Relaxed crystal structures

Fe9Al15O32 (C2/m), relaxed in r2SCAN:
{"group": "C2/m", "cell": {"a": 10.082, "b": 5.719, "c": 19.073, "beta": 99.92}, "sites": [["Fe", "2a", 0, 0, 0], ["Fe", "4i", 0.0341, 0, 0.5931], ["Fe", "4i", 0.205, 0, 0.154], ["Fe", "4i", 0.2749, 0, 0.3429], ["Fe", "4i", 0.4736, 0, 0.9076], ["Al", "2d", 0, 0.5, 0.5], ["Al", "4e", 0.25, 0.25, 0], ["Al", "4f", 0.25, 0.25, 0.5], ["Al", "4i", 0.1341, 0, 0.8734], ["Al", "4i", 0.2596, 0, 0.7497], ["Al", "4i", 0.3793, 0, 0.6246], ["Al", "8j", -0.0099, 0.2508, 0.2507], ["O", "4i", 0.0348, 0, 0.193], ["O", "4i", 0.0766, 0, 0.6976], ["O", "4i", 0.1897, 0, 0.0518], ["O", "4i", 0.2099, 0, 0.5596], ["O", "4i", 0.3015, 0, 0.9412], ["O", "4i", 0.3167, 0, 0.4485], ["O", "4i", 0.4424, 0, 0.801], ["O", "4i", 0.4508, 0, 0.3109], ["O", "8j", 0.0738, 0.278, 0.4423], ["O", "8j", 0.0868, 0.2299, 0.9349], ["O", "8j", 0.1667, 0.2784, 0.309], ["O", "8j", 0.1857, 0.2217, 0.8066]]}

FeAl2O4 (I41/amd), relaxed in r2SCAN:
{"group": "I4_1/amd", "origin": 2, "cell": {"a": 5.778, "c": 8.063}, "sites": [["Fe", "4a", 0, 0.75, 0.125], ["Al", "8d", 0, 0, 0.5], ["O", "16h", 0, 0.4683, 0.2638]]}

FeAl2O4 (I41/amd), relaxed in r2SCANh:
{"group": "I4_1/amd", "origin": 2, "cell": {"a": 5.768, "c": 8.047}, "sites": [["Fe", "4a", 0, 0.75, 0.125], ["Al", "8d", 0, 0, 0.5], ["O", "16h", 0, 0.468, 0.2639]]}
